Relaxed structures: Pm-3m CsBr(110) on F-43m ZnTe(110)

1 cell of CsBr(110) on 1 of ZnTe(110), with [001] along [1-10]; the film is strained by +0.8% and +0.8% in the plane and −0.4% along its normal. The learned potential PET-MAD placed the film on the substrate, for up to three pairs of terminations. DFT then relaxed up to 6 Å on each side of the interface, with the rest of the substrate held and the rest of the film rigid, and the same atoms of each slab alone.

The interface (6 Br, 6 Cs, 9 Te and 9 Zn atoms), relaxed in r2SCAN+rVV10:
30
Lattice="4.303 0 0 0 6.0853 0 0 0 50.4" pbc="T T F"
Te 2.148 4.4 7.245
Zn 4.298 5.62 7.973
Zn 2.15 3.059 9.506
Te 4.3 1.528 9.611
Te 2.152 4.547 11.714
Zn 0.001 6.075 11.757
Te 0 1.521 13.88
Zn 2.151 3.043 13.88
Zn 0 0 16.032
Te 2.151 4.564 16.032
Te 0 1.521 18.183
Zn 2.151 3.043 18.183
Zn 0.001 6.074 20.318
Te 2.153 4.55 20.353
Te 0.001 1.543 22.464
Zn 2.153 3.078 22.572
Zn 0.002 5.72 24.191
Te 2.153 4.441 24.804
Br 2.158 0.687 28.02
Cs 0.005 3.686 28.115
Cs 0.006 0.669 31.029
Br 2.158 3.716 31.06
Br 2.159 0.672 34.047
Cs 0.008 3.714 34.047
Cs 0.008 0.672 37.055
Br 2.159 3.714 37.055
Br 2.151 0.669 40.08
Cs 0.018 3.723 40.073
Cs 0.01 0.672 43.071
Br 2.16 3.71 43.084

The strained slab of Pm-3m CsBr(110) alone (6 Br and 6 Cs atoms), relaxed in r2SCAN+rVV10:
12
Lattice="4.303 0 0 0 6.0853 0 0 0 28.8" pbc="T T F"
Br 2.162 0.655 6.855
Cs 0.018 3.702 6.869
Cs 0.013 0.665 9.88
Br 2.161 3.705 9.861
Br 2.164 0.663 12.908
Cs 0.013 3.706 12.908
Cs 0.013 0.663 15.916
Br 2.164 3.706 15.916
Br 2.156 0.661 18.941
Cs 0.023 3.715 18.934
Cs 0.015 0.663 21.932
Br 2.165 3.702 21.945
